Relaxed structures from a DFT study of HCO adsorbed on Ru(10-15)

They can include metastable forms and reference structures, such as a clean host or a free molecule. Learned potentials proposed many of the starting structures, and made any amorphous part.

A slab (CHORu80), relaxed in rev-vdW-DF2 with the first 40 atoms held:
83
Lattice="12.5651 0 0 -1.1695 10.7792 0 0 0 22.5" pbc="T T F"
Ru 6.883 0.747 6
Ru 6.591 3.442 6
Ru 6.299 6.136 6
Ru 6.006 8.831 6
Ru 0.308 0.034 6.134
Ru 0.016 2.728 6.134
Ru -0.276 5.423 6.134
Ru -0.569 8.118 6.134
Ru 4.544 1.856 6.804
Ru 4.252 4.551 6.804
Ru 3.96 7.246 6.804
Ru 3.667 9.941 6.804
Ru 10.535 1.143 6.937
Ru 10.242 3.838 6.937
Ru 9.95 6.533 6.937
Ru 9.657 9.227 6.937
Ru 2.498 0.271 7.607
Ru 2.205 2.966 7.607
Ru 1.913 5.661 7.607
Ru 1.621 8.355 7.607
Ru 8.196 2.252 7.741
Ru 7.903 4.947 7.741
Ru 7.611 7.642 7.741
Ru 7.318 10.337 7.741
Ru 0.159 1.381 8.411
Ru -0.134 4.075 8.411
Ru -0.426 6.77 8.411
Ru -0.718 9.465 8.411
Ru 6.149 0.667 8.544
Ru 5.857 3.362 8.544
Ru 5.564 6.057 8.544
Ru 5.272 8.752 8.544
Ru 10.385 2.49 9.214
Ru 10.092 5.185 9.214
Ru 9.8 7.88 9.214
Ru 9.508 10.574 9.214
Ru 3.81 1.777 9.348
Ru 3.518 4.471 9.348
Ru 3.225 7.166 9.348
Ru 2.933 9.861 9.348
Ru 8.34 0.905 9.985
Ru 8.049 3.597 10.005
Ru 7.762 6.295 10.006
Ru 7.463 8.992 10.006
Ru 1.766 0.189 10.113
Ru 1.474 2.889 10.113
Ru 1.184 5.578 10.116
Ru 0.893 8.277 10.117
Ru 5.998 2.012 10.811
Ru 5.706 4.716 10.796
Ru 5.411 7.398 10.801
Ru 5.126 10.102 10.809
Ru 11.982 1.299 10.937
Ru 11.686 3.985 10.947
Ru 11.38 6.688 10.938
Ru 11.098 9.394 10.948
Ru 3.92 0.424 11.644
Ru 3.632 3.117 11.65
Ru 3.348 5.823 11.636
Ru 3.061 8.509 11.643
Ru 9.332 5.095 11.737
Ru 9.038 7.804 11.735
Ru 9.64 2.448 11.768
Ru 8.77 10.456 11.77
Ru 1.596 1.537 12.314
Ru 1.288 4.231 12.333
Ru 0.984 6.922 12.325
Ru 0.701 9.613 12.334
Ru 7.552 0.822 12.524
Ru 7.228 3.546 12.474
Ru 6.975 6.211 12.471
Ru 6.652 8.868 12.476
Ru 11.91 2.65 13.126
Ru 11.607 5.357 13.082
Ru 11.316 8.036 13.082
Ru 11.032 10.745 13.126
Ru 5.295 1.948 13.238
Ru 5.016 4.633 13.23
Ru 4.73 7.329 13.237
Ru 4.419 10.015 13.235
C 9.649 1.048 13.31
H 8.695 0.944 14.028
O 10.723 1.165 14.152

A slab (CHORu80), relaxed in rev-vdW-DF2 with the first 40 atoms held:
83
Lattice="12.5651 0 0 -1.1695 10.7792 0 0 0 22.5" pbc="T T F"
Ru 6.883 0.747 6
Ru 6.591 3.442 6
Ru 6.299 6.136 6
Ru 6.006 8.831 6
Ru 0.308 0.034 6.134
Ru 0.016 2.728 6.134
Ru -0.276 5.423 6.134
Ru -0.569 8.118 6.134
Ru 4.544 1.856 6.804
Ru 4.252 4.551 6.804
Ru 3.96 7.246 6.804
Ru 3.667 9.941 6.804
Ru 10.535 1.143 6.937
Ru 10.242 3.838 6.937
Ru 9.95 6.533 6.937
Ru 9.657 9.227 6.937
Ru 2.498 0.271 7.607
Ru 2.205 2.966 7.607
Ru 1.913 5.661 7.607
Ru 1.621 8.355 7.607
Ru 8.196 2.252 7.741
Ru 7.903 4.947 7.741
Ru 7.611 7.642 7.741
Ru 7.318 10.337 7.741
Ru 0.159 1.381 8.411
Ru -0.134 4.075 8.411
Ru -0.426 6.77 8.411
Ru -0.718 9.465 8.411
Ru 6.149 0.667 8.544
Ru 5.857 3.362 8.544
Ru 5.564 6.057 8.544
Ru 5.272 8.752 8.544
Ru 10.385 2.49 9.214
Ru 10.092 5.185 9.214
Ru 9.8 7.88 9.214
Ru 9.508 10.574 9.214
Ru 3.81 1.777 9.348
Ru 3.518 4.471 9.348
Ru 3.225 7.166 9.348
Ru 2.933 9.861 9.348
Ru 8.352 0.903 10.017
Ru 8.056 3.601 10.009
Ru 7.776 6.298 10.026
Ru 7.469 8.993 10.014
Ru 1.765 0.196 10.121
Ru 1.473 2.888 10.112
Ru 1.181 5.584 10.113
Ru 0.886 8.275 10.116
Ru 6.001 2.015 10.796
Ru 5.705 4.712 10.8
Ru 5.413 7.404 10.796
Ru 5.122 10.099 10.796
Ru 11.973 1.295 10.947
Ru 11.674 3.986 10.937
Ru 11.39 6.685 10.94
Ru 11.098 9.383 10.929
Ru 3.921 0.424 11.644
Ru 3.636 3.121 11.634
Ru 3.345 5.806 11.637
Ru 3.038 8.509 11.644
Ru 9.626 2.412 11.741
Ru 9.335 5.086 11.742
Ru 9.008 7.785 11.797
Ru 8.726 10.485 11.83
Ru 1.627 1.572 12.327
Ru 1.281 4.233 12.322
Ru 0.999 6.92 12.335
Ru 0.715 9.61 12.335
Ru 7.526 0.829 12.476
Ru 7.253 3.513 12.472
Ru 6.942 6.19 12.474
Ru 6.624 8.908 12.474
Ru 11.915 2.658 13.087
Ru 11.612 5.324 13.084
Ru 11.328 8.058 13.074
Ru 10.998 10.722 13.081
Ru 5.305 1.941 13.23
Ru 5.016 4.629 13.235
Ru 4.71 7.32 13.228
Ru 4.414 10.026 13.23
O 9.416 8.412 13.84
C 9.278 9.788 13.761
H 8.793 10.187 14.672

A slab (CHORu80), relaxed in rev-vdW-DF2 with the first 40 atoms held:
83
Lattice="12.5651 0 0 -1.1695 10.7792 0 0 0 22.5" pbc="T T F"
Ru 6.883 0.747 6
Ru 6.591 3.442 6
Ru 6.299 6.136 6
Ru 6.006 8.831 6
Ru 0.308 0.034 6.134
Ru 0.016 2.728 6.134
Ru -0.276 5.423 6.134
Ru -0.569 8.118 6.134
Ru 4.544 1.856 6.804
Ru 4.252 4.551 6.804
Ru 3.96 7.246 6.804
Ru 3.667 9.941 6.804
Ru 10.535 1.143 6.937
Ru 10.242 3.838 6.937
Ru 9.95 6.533 6.937
Ru 9.657 9.227 6.937
Ru 2.498 0.271 7.607
Ru 2.205 2.966 7.607
Ru 1.913 5.661 7.607
Ru 1.621 8.355 7.607
Ru 8.196 2.252 7.741
Ru 7.903 4.947 7.741
Ru 7.611 7.642 7.741
Ru 7.318 10.337 7.741
Ru 0.159 1.381 8.411
Ru -0.134 4.075 8.411
Ru -0.426 6.77 8.411
Ru -0.718 9.465 8.411
Ru 6.149 0.667 8.544
Ru 5.857 3.362 8.544
Ru 5.564 6.057 8.544
Ru 5.272 8.752 8.544
Ru 10.385 2.49 9.214
Ru 10.092 5.185 9.214
Ru 9.8 7.88 9.214
Ru 9.508 10.574 9.214
Ru 3.81 1.777 9.348
Ru 3.518 4.471 9.348
Ru 3.225 7.166 9.348
Ru 2.933 9.861 9.348
Ru 8.35 0.905 10.009
Ru 8.058 3.599 10.008
Ru 7.76 6.296 10.004
Ru 7.473 8.991 10.011
Ru 1.768 0.195 10.115
Ru 1.476 2.883 10.118
Ru 1.18 5.582 10.118
Ru 0.891 8.274 10.117
Ru 6.002 2.014 10.796
Ru 5.71 4.709 10.796
Ru 5.42 7.404 10.793
Ru 5.126 10.1 10.795
Ru 11.97 1.289 10.94
Ru 11.685 4.003 10.947
Ru 11.373 6.702 10.908
Ru 11.089 9.382 10.933
Ru 3.927 0.425 11.647
Ru 3.638 3.116 11.647
Ru 3.344 5.813 11.647
Ru 3.045 8.508 11.648
Ru 9.641 2.405 11.721
Ru 9.341 5.104 11.727
Ru 9.055 7.789 11.737
Ru 8.752 10.495 11.744
Ru 1.563 1.534 12.328
Ru 1.323 4.23 12.317
Ru 1 6.929 12.328
Ru 0.705 9.619 12.317
Ru 7.553 0.818 12.469
Ru 7.256 3.512 12.472
Ru 6.968 6.211 12.468
Ru 6.67 8.903 12.471
Ru 11.905 2.666 13.126
Ru 11.308 8.044 13.085
Ru 11.01 10.702 13.088
Ru 5.325 1.939 13.231
Ru 5.033 4.636 13.23
Ru 11.617 5.302 13.154
Ru 4.735 7.329 13.229
Ru 4.445 10.023 13.23
C 11.571 4.497 14.945
O 11.688 3.238 15.117
H 11.39 5.095 15.868

A slab (CHORu80), relaxed in rev-vdW-DF2 with the first 40 atoms held:
83
Lattice="12.5651 0 0 -1.1695 10.7792 0 0 0 22.5" pbc="T T F"
Ru 6.883 0.747 6
Ru 6.591 3.442 6
Ru 6.299 6.136 6
Ru 6.006 8.831 6
Ru 0.308 0.034 6.134
Ru 0.016 2.728 6.134
Ru -0.276 5.423 6.134
Ru -0.569 8.118 6.134
Ru 4.544 1.856 6.804
Ru 4.252 4.551 6.804
Ru 3.96 7.246 6.804
Ru 3.667 9.941 6.804
Ru 10.535 1.143 6.937
Ru 10.242 3.838 6.937
Ru 9.95 6.533 6.937
Ru 9.657 9.227 6.937
Ru 2.498 0.271 7.607
Ru 2.205 2.966 7.607
Ru 1.913 5.661 7.607
Ru 1.621 8.355 7.607
Ru 8.196 2.252 7.741
Ru 7.903 4.947 7.741
Ru 7.611 7.642 7.741
Ru 7.318 10.337 7.741
Ru 0.159 1.381 8.411
Ru -0.134 4.075 8.411
Ru -0.426 6.77 8.411
Ru -0.718 9.465 8.411
Ru 6.149 0.667 8.544
Ru 5.857 3.362 8.544
Ru 5.564 6.057 8.544
Ru 5.272 8.752 8.544
Ru 10.385 2.49 9.214
Ru 10.092 5.185 9.214
Ru 9.8 7.88 9.214
Ru 9.508 10.574 9.214
Ru 3.81 1.777 9.348
Ru 3.518 4.471 9.348
Ru 3.225 7.166 9.348
Ru 2.933 9.861 9.348
Ru 8.35 0.907 10.008
Ru 8.051 3.599 10.015
Ru 7.766 6.295 10.022
Ru 7.474 8.99 10.008
Ru 1.768 0.191 10.115
Ru 1.477 2.885 10.115
Ru 1.185 5.58 10.114
Ru 0.884 8.276 10.112
Ru 6 2.018 10.79
Ru 5.71 4.715 10.777
Ru 5.406 7.398 10.786
Ru 5.126 10.09 10.79
Ru 11.968 1.3 10.936
Ru 11.677 3.993 10.937
Ru 11.382 6.687 10.937
Ru 11.092 9.385 10.934
Ru 3.642 3.125 11.648
Ru 3.346 5.824 11.633
Ru 3.032 8.507 11.63
Ru 3.926 0.43 11.652
Ru 9.629 2.409 11.739
Ru 9.328 5.098 11.744
Ru 9.039 7.796 11.745
Ru 8.744 10.49 11.747
Ru 1.58 1.53 12.326
Ru 1.286 4.23 12.321
Ru 0.997 6.92 12.317
Ru 0.694 9.624 12.326
Ru 7.554 0.815 12.462
Ru 7.234 3.523 12.474
Ru 6.984 6.206 12.468
Ru 6.692 8.917 12.471
Ru 11.895 2.656 13.08
Ru 11.595 5.348 13.083
Ru 11.301 8.042 13.08
Ru 11.007 10.74 13.08
Ru 5.333 1.912 13.226
Ru 4.448 10.025 13.22
Ru 5.001 4.595 13.282
Ru 4.726 7.376 13.323
C 4.716 6.468 15.037
O 4.893 5.219 15.236
H 4.443 7.074 15.933

A slab (CHORu80), relaxed in rev-vdW-DF2 with the first 40 atoms held:
83
Lattice="12.5651 0 0 -1.1695 10.7792 0 0 0 22.5" pbc="T T F"
Ru 6.883 0.747 6
Ru 6.591 3.442 6
Ru 6.299 6.136 6
Ru 6.006 8.831 6
Ru 0.308 0.034 6.134
Ru 0.016 2.728 6.134
Ru -0.276 5.423 6.134
Ru -0.569 8.118 6.134
Ru 4.544 1.856 6.804
Ru 4.252 4.551 6.804
Ru 3.96 7.246 6.804
Ru 3.667 9.941 6.804
Ru 10.535 1.143 6.937
Ru 10.242 3.838 6.937
Ru 9.95 6.533 6.937
Ru 9.657 9.227 6.937
Ru 2.498 0.271 7.607
Ru 2.205 2.966 7.607
Ru 1.913 5.661 7.607
Ru 1.621 8.355 7.607
Ru 8.196 2.252 7.741
Ru 7.903 4.947 7.741
Ru 7.611 7.642 7.741
Ru 7.318 10.337 7.741
Ru 0.159 1.381 8.411
Ru -0.134 4.075 8.411
Ru -0.426 6.77 8.411
Ru -0.718 9.465 8.411
Ru 6.149 0.667 8.544
Ru 5.857 3.362 8.544
Ru 5.564 6.057 8.544
Ru 5.272 8.752 8.544
Ru 10.385 2.49 9.214
Ru 10.092 5.185 9.214
Ru 9.8 7.88 9.214
Ru 9.508 10.574 9.214
Ru 3.81 1.777 9.348
Ru 3.518 4.471 9.348
Ru 3.225 7.166 9.348
Ru 2.933 9.861 9.348
Ru 8.351 0.906 10.022
Ru 8.058 3.601 10.008
Ru 7.765 6.296 10.008
Ru 7.466 8.988 10.015
Ru 1.77 0.19 10.114
Ru 1.469 2.887 10.112
Ru 1.184 5.581 10.115
Ru 0.892 8.275 10.115
Ru 5.991 2.008 10.785
Ru 5.71 4.701 10.79
Ru 5.415 7.407 10.79
Ru 5.125 10.104 10.776
Ru 11.966 1.297 10.937
Ru 11.677 3.996 10.934
Ru 11.383 6.689 10.936
Ru 11.092 9.383 10.937
Ru 3.931 0.435 11.633
Ru 3.616 3.118 11.63
Ru 3.058 8.514 11.648
Ru 9.624 2.406 11.746
Ru 9.329 5.101 11.746
Ru 3.342 5.82 11.652
Ru 9.044 7.799 11.739
Ru 8.743 10.487 11.744
Ru 1.582 1.531 12.317
Ru 1.279 4.234 12.326
Ru 0.994 6.919 12.326
Ru 0.701 9.62 12.321
Ru 7.569 0.817 12.468
Ru 7.276 3.527 12.471
Ru 6.969 6.204 12.462
Ru 6.649 8.912 12.474
Ru 11.886 2.652 13.08
Ru 11.592 5.35 13.08
Ru 11.309 8.045 13.08
Ru 11.011 10.738 13.083
Ru 5.033 4.635 13.22
Ru 4.749 7.302 13.226
Ru 5.312 1.986 13.324
Ru 4.416 9.985 13.281
C 5.315 1.079 15.039
O 4.32 10.609 15.236
H 5.051 1.686 15.938
